Relaxed crystal structures

ScNiAs (P-62m), relaxed in PBE:
{"group": "P-62m", "cell": {"a": 6.482, "c": 3.819}, "sites": [["Sc", "3f", 0.4137, 0, 0], ["As", "1a", 0, 0, 0], ["As", "2d", "1/3", "2/3", 0.5], ["Ni", "3g", 0.7478, 0, 0.5]]}

Sc3Ni3As2S (P-62m), relaxed in PBE:
{"group": "P-62m", "cell": {"a": 6.414, "c": 3.794}, "sites": [["Sc", "3f", 0.3981, 0, 0], ["S", "1a", 0, 0, 0], ["As", "2d", "1/3", "2/3", 0.5], ["Ni", "3g", 0.752, 0, 0.5]]}

Sc3Ni3As2P (P-62m), relaxed in PBE:
{"group": "P-62m", "cell": {"a": 6.425, "c": 3.769}, "sites": [["Sc", "3f", 0.4049, 0, 0], ["P", "1a", 0, 0, 0], ["As", "2d", "1/3", "2/3", 0.5], ["Ni", "3g", 0.7592, 0, 0.5]]}

Sc3Ni3SbAs2 (P-62m), relaxed in PBE:
{"group": "P-62m", "cell": {"a": 6.575, "c": 3.927}, "sites": [["Sc", "3f", 0.4372, 0, 0], ["Sb", "1a", 0, 0, 0], ["As", "2d", "1/3", "2/3", 0.5], ["Ni", "3g", 0.734, 0, 0.5]]}

Sc3Ni3AsP2 (P-62m), relaxed in PBE:
{"group": "P-62m", "cell": {"a": 6.338, "c": 3.764}, "sites": [["Sc", "3f", 0.4207, 0, 0], ["As", "1a", 0, 0, 0], ["P", "2d", "1/3", "2/3", 0.5], ["Ni", "3g", 0.7364, 0, 0.5]]}

Y3Ni3AsP2 (P-62m), relaxed in PBE:
{"group": "P-62m", "cell": {"a": 6.685, "c": 3.923}, "sites": [["Y", "3f", 0.416, 0, 0], ["As", "1a", 0, 0, 0], ["P", "2d", "1/3", "2/3", 0.5], ["Ni", "3g", 0.7368, 0, 0.5]]}
